Relaxed structures from a DFT study of one Ru atom on free-standing monolayer 1H-MoS2 with two S vacancies, one in each face and as close as they can be

They can include metastable forms and reference structures, such as a clean host or a free molecule. Learned potentials proposed many of the starting structures, and made any amorphous part.

A slab (Mo27RuS52), relaxed in r2SCAN+rVV10:
80
Lattice="14.2758 8.2421 0 -14.2758 8.2421 0 0 0 17" pbc="T T F"
S -1.542 2.676 6.748
S 1.546 13.811 6.748
S -4.748 2.741 6.765
S 1.54 2.679 6.756
S 4.747 2.741 6.763
S -6.347 5.495 6.768
S -3.165 5.47 6.768
S -0.003 5.478 6.766
S 3.163 5.474 6.767
S 6.345 5.495 6.769
S 9.534 5.505 6.771
S -11.186 8.237 6.756
S -7.954 8.245 6.767
S -4.76 8.24 6.77
S -1.588 8.241 6.768
S 1.584 8.241 6.768
S 4.756 8.243 6.77
S 7.95 8.244 6.766
S 11.184 8.239 6.755
S -6.345 10.99 6.769
S -3.162 11.006 6.766
S -0.001 11.003 6.765
S 3.154 11.009 6.768
S 6.342 10.99 6.768
S 4.742 13.744 6.766
S -1.549 13.809 6.755
Mo -1.488 0.866 8.307
Mo 1.483 0.857 8.305
Mo -3.154 3.628 8.32
Mo -0.004 3.627 8.319
Mo 3.154 3.633 8.317
Mo -6.341 3.66 8.322
Mo 6.339 3.66 8.322
Mo -7.944 6.413 8.32
Mo -4.754 6.401 8.323
Mo -1.585 6.399 8.321
Mo 1.582 6.399 8.321
Mo 4.751 6.403 8.322
Mo 7.941 6.414 8.322
Mo 11.14 6.432 8.319
Mo -9.553 9.158 8.317
Mo -6.356 9.156 8.322
Mo -3.171 9.166 8.322
Mo -0.002 9.163 8.322
Mo 3.166 9.168 8.323
Mo 6.352 9.156 8.322
Mo 9.548 9.158 8.318
Mo -4.751 11.913 8.322
Mo -1.571 11.933 8.318
Mo 1.564 11.94 8.32
Mo 4.749 11.913 8.321
Mo 3.139 14.668 8.319
Mo 0.005 14.763 8.307
S -1.538 2.647 9.88
S -4.747 2.74 9.872
S 1.539 2.652 9.871
S 4.744 2.739 9.872
S -6.349 5.495 9.875
S -3.164 5.468 9.874
S -0.002 5.475 9.873
S 3.161 5.47 9.874
S 6.345 5.495 9.876
S 9.537 5.506 9.872
S -11.21 8.249 9.871
S -7.958 8.245 9.874
S -4.76 8.241 9.874
S -1.587 8.24 9.875
S 1.584 8.24 9.875
S 4.756 8.242 9.874
S 7.953 8.246 9.875
S 11.203 8.258 9.872
S -6.345 10.99 9.876
S -3.158 11.008 9.875
S -0.002 11.004 9.872
S 3.153 11.011 9.874
S 6.341 10.99 9.875
S 4.74 13.746 9.873
S -1.523 13.816 9.872
S 1.523 13.829 9.88
Ru 0.019 0.011 10.252
